Relaxed structures: I4/mmm In(110) on Fd-3m NdMg2(100)

13 cells of In(110) on 4 of NdMg2(100), with [1-1-5] along [011]; the film is strained by +2.6% and +1.7% in the plane and −3.5% along its normal. The learned potential PET-MAD placed the film on the substrate, for up to three pairs of terminations. DFT then relaxed up to 6 Å on each side of the interface, with the rest of the substrate held and the rest of the film rigid, and the same atoms of each slab alone.

The interface (In65Mg48Nd24), relaxed in r2SCAN+rVV10:
137
Lattice="12.237 0 0 0 12.237 0 0 0 35.84" pbc="T T F"
Mg 1.532 3.057 6.775
Mg 4.578 3.06 6.774
Mg 7.65 3.057 6.775
Mg 10.696 3.06 6.774
Mg 1.532 9.175 6.775
Mg 4.578 9.178 6.774
Mg 7.65 9.175 6.775
Mg 10.696 9.178 6.774
Nd 3.049 6.113 7.813
Nd 9.168 6.113 7.813
Nd 3.049 12.232 7.813
Nd 9.168 12.232 7.813
Mg 6.113 1.512 8.855
Mg 12.231 1.512 8.855
Mg 6.116 4.606 8.856
Mg 12.235 4.606 8.856
Mg 6.113 7.631 8.855
Mg 12.231 7.631 8.855
Mg 6.116 10.725 8.856
Mg 12.235 10.725 8.856
Nd 3.053 3.063 9.827
Nd 9.171 3.063 9.827
Nd 3.053 9.181 9.827
Nd 9.171 9.181 9.827
Mg 1.532 0.002 11.029
Mg 7.65 0.002 11.029
Mg 1.532 6.12 11.029
Mg 4.586 6.116 11.034
Mg 7.65 6.12 11.029
Mg 10.704 6.116 11.034
Mg 4.586 12.235 11.034
Mg 10.704 12.235 11.034
Nd 0 3.059 12.136
Nd 6.119 3.059 12.136
Nd 0 9.178 12.136
Nd 6.119 9.178 12.136
Mg 3.059 1.53 13.218
Mg 9.178 1.53 13.218
Mg 3.059 4.589 13.218
Mg 9.178 4.589 13.218
Mg 3.059 7.648 13.218
Mg 9.178 7.648 13.218
Mg 3.059 10.707 13.218
Mg 9.178 10.707 13.218
Nd 0 6.114 14.223
Nd 6.117 6.119 14.224
Nd 6.118 12.234 14.222
Nd 12.234 12.234 14.232
Mg 1.543 3.072 15.402
Mg 4.561 3.074 15.391
Mg 7.667 3.069 15.402
Mg 10.689 3.074 15.401
Mg 1.544 9.163 15.409
Mg 4.566 9.167 15.394
Mg 7.675 9.161 15.389
Mg 10.693 9.164 15.403
Nd 9.201 0.008 16.458
Nd 3.043 6.122 16.527
Nd 9.201 6.117 16.522
Nd 3.035 12.231 16.469
Mg 6.094 1.497 17.404
Mg 0.001 10.747 17.448
Mg 6.132 10.724 17.41
Mg 12.226 1.499 17.451
Mg 6.096 4.54 17.547
Mg 6.118 7.694 17.529
Mg 0.003 4.538 17.563
Mg 12.232 7.699 17.583
Nd 3.021 3.083 19.009
Nd 9.197 9.148 19.02
Nd 9.154 3.068 19.054
Nd 3.041 9.174 19.06
In 7.73 0.027 19.414
In 7.709 6.121 19.388
In 4.525 6.154 19.422
In 4.501 12.181 19.43
In 10.655 6.049 19.479
In 1.583 6.139 19.466
In 1.625 0.05 19.562
In 10.601 12.218 19.552
In 6.053 2.609 20.143
In 12.181 2.623 20.172
In 6.135 9.566 20.15
In 0.03 9.676 20.177
In 10.575 7.863 21.801
In 1.675 4.348 21.867
In 7.652 4.464 21.854
In 4.46 7.855 21.942
In 3.362 1.601 21.973
In 4.663 4.639 21.96
In 7.562 7.605 21.999
In 8.808 10.575 21.958
In 8.974 1.599 22.082
In 10.746 4.44 22.133
In 1.357 7.647 22.064
In 6.068 12.168 22.123
In 2.715 10.622 22.153
In 12.056 0.143 22.41
In 2.085 0.64 24.57
In 6.792 1.581 24.57
In 11.498 2.522 24.57
In 3.968 3.464 24.57
In 8.674 4.405 24.57
In 1.144 5.346 24.57
In 5.85 6.288 24.57
In 10.557 7.229 24.57
In 3.026 8.17 24.57
In 7.733 9.112 24.57
In 0.202 10.053 24.57
In 4.909 10.994 24.57
In 9.615 11.935 24.57
In 11.97 0.164 26.823
In 4.439 1.105 26.823
In 9.146 2.046 26.823
In 1.615 2.988 26.823
In 6.322 3.929 26.823
In 11.028 4.87 26.823
In 3.498 5.812 26.823
In 8.204 6.753 26.823
In 0.674 7.694 26.823
In 5.381 8.636 26.823
In 10.087 9.577 26.823
In 2.557 10.518 26.823
In 7.263 11.46 26.823
In 2.086 0.638 29.077
In 6.793 1.58 29.077
In 11.499 2.521 29.077
In 3.969 3.462 29.077
In 8.675 4.404 29.077
In 1.145 5.345 29.077
In 5.851 6.286 29.077
In 10.558 7.228 29.077
In 3.027 8.169 29.077
In 7.734 9.11 29.077
In 0.204 10.052 29.077
In 4.91 10.993 29.077
In 9.617 11.934 29.077

The strained slab of I4/mmm In(110) alone (In65), relaxed in r2SCAN+rVV10:
65
Lattice="12.237 0 0 0 12.237 0 0 0 22.4" pbc="T T F"
In 2.016 0.622 6.724
In 6.71 1.608 6.726
In 11.423 2.524 6.725
In 3.874 3.46 6.725
In 8.564 4.444 6.723
In 1.044 5.326 6.722
In 5.753 6.305 6.723
In 10.441 7.245 6.722
In 2.938 8.148 6.718
In 7.64 9.151 6.721
In 0.132 10.031 6.721
In 4.838 11.008 6.717
In 9.54 11.966 6.724
In 11.907 0.157 8.995
In 4.37 1.104 9.002
In 9.08 2.066 8.997
In 1.542 2.981 9.005
In 6.241 3.94 9.002
In 10.944 4.878 8.994
In 3.418 5.809 9.001
In 8.119 6.776 9.007
In 0.593 7.683 8.996
In 5.303 8.649 8.995
In 10.017 9.591 8.994
In 2.491 10.505 8.996
In 7.199 11.478 9.004
In 2.034 0.627 11.214
In 6.741 1.569 11.214
In 11.447 2.51 11.214
In 3.917 3.451 11.214
In 8.623 4.393 11.214
In 1.093 5.334 11.214
In 5.8 6.275 11.214
In 10.506 7.216 11.214
In 2.976 8.158 11.214
In 7.682 9.099 11.214
In 0.152 10.04 11.214
In 4.858 10.982 11.214
In 9.565 11.923 11.214
In 11.919 0.151 13.467
In 4.389 1.093 13.467
In 9.095 2.034 13.467
In 1.565 2.975 13.467
In 6.271 3.917 13.467
In 10.978 4.858 13.467
In 3.447 5.799 13.467
In 8.154 6.74 13.467
In 0.623 7.682 13.467
In 5.33 8.623 13.467
In 10.037 9.564 13.467
In 2.506 10.506 13.467
In 7.213 11.447 13.467
In 2.036 0.626 15.721
In 6.742 1.567 15.721
In 11.449 2.509 15.721
In 3.918 3.45 15.721
In 8.625 4.391 15.721
In 1.094 5.332 15.721
In 5.801 6.274 15.721
In 10.507 7.215 15.721
In 2.977 8.156 15.721
In 7.684 9.098 15.721
In 0.153 10.039 15.721
In 4.859 10.98 15.721
In 9.566 11.922 15.721

The interface (In65Mg48Nd24), relaxed in r2SCAN+rVV10:
137
Lattice="12.237 0 0 0 12.237 0 0 0 38.4" pbc="T T F"
Mg 1.835 3.052 7.694
Mg 7.954 3.052 7.694
Mg 1.835 9.171 7.694
Mg 7.954 9.171 7.694
Nd 3.087 6.111 8.704
Nd 9.205 6.111 8.704
Nd 3.087 12.23 8.704
Nd 9.205 12.23 8.704
Mg 0.002 1.533 9.632
Mg 6.12 1.533 9.632
Mg 0.003 4.58 9.632
Mg 6.122 4.58 9.632
Mg 0.002 7.652 9.632
Mg 6.12 7.652 9.632
Mg 0.003 10.699 9.632
Mg 6.122 10.699 9.632
Nd 3.023 3.06 10.716
Nd 9.142 3.06 10.716
Nd 3.023 9.179 10.716
Nd 9.142 9.179 10.716
Mg 1.531 0 11.841
Mg 7.65 0 11.841
Mg 1.531 6.118 11.841
Mg 4.593 6.117 11.84
Mg 7.65 6.118 11.841
Mg 10.712 6.117 11.84
Mg 4.593 12.235 11.84
Mg 10.712 12.235 11.84
Nd 6.115 3.058 12.959
Nd 12.234 3.058 12.959
Nd 6.115 9.176 12.959
Nd 12.234 9.176 12.959
Mg 3.059 1.53 14.024
Mg 9.178 1.53 14.024
Mg 3.059 4.589 14.024
Mg 9.178 4.589 14.024
Mg 3.059 7.648 14.024
Mg 9.178 7.648 14.024
Mg 3.059 10.707 14.024
Mg 9.178 10.707 14.024
Nd 12.226 0.015 15.077
Nd 6.119 6.137 15.073
Nd 12.222 6.122 15.099
Nd 6.123 12.227 15.07
Mg 1.488 9.179 16.104
Mg 4.621 9.173 16.109
Mg 4.562 3.075 16.236
Mg 7.661 3.072 16.233
Mg 7.684 9.168 16.195
Mg 10.67 9.177 16.2
Mg 1.526 3.075 16.28
Mg 10.697 3.07 16.28
Nd 9.187 0.004 17.229
Nd 3.012 0.071 17.216
Nd 3.012 6.069 17.265
Nd 9.137 6.104 17.255
Mg 6.198 10.763 18.223
Mg 6.163 1.52 18.308
Mg 6.189 7.647 18.296
Mg 12.175 7.647 18.286
Mg 12.203 10.747 18.26
Mg 0.028 1.495 18.436
Mg 6.11 4.566 18.402
Mg 0.006 4.629 18.486
Nd 3.079 9.226 19.083
Nd 9.28 3.025 19.827
Nd 9.168 9.209 19.756
Nd 2.911 3.052 19.895
In 4.465 12.217 20.139
In 10.294 6.241 20.225
In 4.432 6.278 20.167
In 10.322 12.155 20.211
Mg 7.416 6.079 20.722
Mg 1.651 6.53 20.673
Mg 1.695 11.855 20.696
In 0.233 9.215 20.809
In 5.959 9.394 20.834
Mg 7.471 12.184 20.766
In 6.256 2.747 21.041
In 12.225 1.738 21.478
In 12.15 4.499 21.61
In 3.189 9.056 22.207
In 4.205 4.482 22.494
In 3.633 1.33 22.7
In 8.885 4.377 22.774
In 10.518 10.474 22.757
In 9.335 7.49 22.928
In 9.234 1.385 23.072
In 5.996 7.316 23.262
In 7.574 10.052 23.308
In 6.282 0.503 23.715
In 0.282 8.341 23.839
In 1.66 3.339 23.958
In 2.965 6.684 23.997
In 12.049 0.438 24.162
In 2.759 11.081 24.24
In 11.236 5.39 24.294
In 6.407 4.255 24.377
In 9.716 0.104 26.288
In 2.185 1.046 26.288
In 6.892 1.987 26.288
In 11.598 2.928 26.288
In 4.068 3.869 26.288
In 8.774 4.811 26.288
In 1.244 5.752 26.288
In 5.951 6.693 26.288
In 10.657 7.635 26.288
In 3.127 8.576 26.288
In 7.833 9.517 26.288
In 0.303 10.459 26.288
In 5.009 11.4 26.288
In 12.07 0.57 28.541
In 4.54 1.511 28.541
In 9.246 2.452 28.541
In 1.716 3.393 28.541
In 6.422 4.335 28.541
In 11.129 5.276 28.541
In 3.598 6.217 28.541
In 8.305 7.159 28.541
In 0.774 8.1 28.541
In 5.481 9.041 28.541
In 10.188 9.982 28.541
In 2.657 10.924 28.541
In 7.364 11.865 28.541
In 9.717 0.103 30.795
In 2.187 1.044 30.795
In 6.893 1.986 30.795
In 11.6 2.927 30.795
In 4.069 3.868 30.795
In 8.776 4.809 30.795
In 1.245 5.751 30.795
In 5.952 6.692 30.795
In 10.658 7.633 30.795
In 3.128 8.575 30.795
In 7.835 9.516 30.795
In 0.304 10.457 30.795
In 5.011 11.399 30.795

The interface (In65Mg48Nd24), relaxed in r2SCAN+rVV10:
137
Lattice="12.237 0 0 0 12.237 0 0 0 35.84" pbc="T T F"
Nd 0.006 6.113 6.629
Nd 6.125 6.113 6.629
Nd 0.006 12.232 6.629
Nd 6.125 12.232 6.629
Mg 1.542 3.056 7.398
Mg 4.567 3.055 7.401
Mg 7.661 3.056 7.398
Mg 10.685 3.055 7.401
Mg 1.542 9.175 7.398
Mg 4.567 9.174 7.401
Mg 7.661 9.175 7.398
Mg 10.685 9.174 7.401
Nd 3.058 6.112 8.472
Nd 9.177 6.112 8.472
Nd 3.058 12.231 8.472
Nd 9.177 12.231 8.472
Mg 0.001 1.525 9.613
Mg 6.12 1.525 9.613
Mg 0.004 4.592 9.615
Mg 6.122 4.592 9.615
Mg 0.001 7.644 9.613
Mg 6.12 7.644 9.613
Mg 0.004 10.71 9.615
Mg 6.122 10.71 9.615
Nd 3.056 3.062 10.7
Nd 9.174 3.062 10.7
Nd 3.056 9.181 10.7
Nd 9.174 9.181 10.7
Mg 1.53 0 11.798
Mg 4.589 0 11.798
Mg 7.648 0 11.798
Mg 10.707 0 11.798
Mg 1.53 6.119 11.798
Mg 4.589 6.119 11.798
Mg 7.648 6.119 11.798
Mg 10.707 6.119 11.798
Nd 0 3.059 12.879
Nd 6.119 3.059 12.879
Nd 0 9.178 12.879
Nd 6.119 9.178 12.879
Mg 3.065 1.547 13.935
Mg 3.034 10.704 13.938
Mg 9.184 1.516 13.98
Mg 3.062 4.62 14
Mg 9.179 4.614 13.987
Mg 3.033 7.623 13.988
Mg 9.17 7.656 13.997
Mg 9.173 10.732 14.008
Nd 6.14 0.015 15.101
Nd 12.219 0.002 15.096
Nd 6.102 6.112 15.059
Nd 0.004 6.163 15.06
Mg 4.588 9.148 16.015
Mg 7.645 3.045 16.116
Mg 10.744 3.041 16.067
Mg 1.513 3.101 16.071
Mg 4.657 3.086 16.09
Mg 1.471 9.165 16.148
Mg 7.62 9.186 16.146
Mg 10.746 9.214 16.139
Nd 3 0.016 17.017
Nd 9.239 0.027 17.341
Nd 9.148 6.187 17.302
Nd 2.932 6.08 17.5
Mg 12.097 4.663 18.13
Mg 5.854 7.593 18.243
Mg 5.91 10.757 18.198
Mg 6.282 4.617 18.305
Mg 6.096 1.446 18.416
Mg 0.225 1.538 18.37
Mg 12.142 7.606 18.453
In 3.158 9.412 18.64
Mg 0.069 10.787 18.622
In 3.238 2.886 18.676
In 9.22 3.161 18.711
In 9.354 9.219 18.778
In 2.598 0.196 20.163
In 7.773 6.873 20.221
In 7.844 11.499 20.203
In 10.364 0.845 20.34
In 4.538 5.597 20.36
In 10.431 5.611 20.356
In 1.533 4.552 20.535
In 2.1 7.561 20.66
In 5.849 9.279 20.887
In 6.998 2.929 20.95
In 11.425 8.912 21.202
In 5.256 0.278 21.787
In 0.175 11.614 22.017
In 4.135 3.227 22.126
In 3.043 10.082 22.072
In 8.629 9.038 22.199
In 1.125 2.185 22.315
In 10.28 3.279 22.277
In 7.642 5.32 22.709
In 0.059 6.278 22.687
In 8.486 0.6 22.771
In 4.648 7.215 22.796
In 6.129 0.126 24.741
In 10.836 1.068 24.741
In 3.305 2.009 24.741
In 8.012 2.95 24.741
In 0.481 3.892 24.741
In 5.188 4.833 24.741
In 9.895 5.774 24.741
In 2.364 6.716 24.741
In 7.071 7.657 24.741
In 11.777 8.598 24.741
In 4.247 9.54 24.741
In 8.953 10.481 24.741
In 1.423 11.422 24.741
In 8.484 0.592 26.994
In 0.953 1.533 26.994
In 5.66 2.474 26.994
In 10.366 3.416 26.994
In 2.836 4.357 26.994
In 7.542 5.298 26.994
In 0.012 6.24 26.994
In 4.718 7.181 26.994
In 9.425 8.122 26.994
In 1.894 9.063 26.994
In 6.601 10.005 26.994
In 11.307 10.946 26.994
In 3.777 11.887 26.994
In 6.131 0.125 29.248
In 10.837 1.066 29.248
In 3.307 2.008 29.248
In 8.013 2.949 29.248
In 0.483 3.89 29.248
In 5.189 4.832 29.248
In 9.896 5.773 29.248
In 2.365 6.714 29.248
In 7.072 7.656 29.248
In 11.778 8.597 29.248
In 4.248 9.538 29.248
In 8.954 10.479 29.248
In 1.424 11.421 29.248
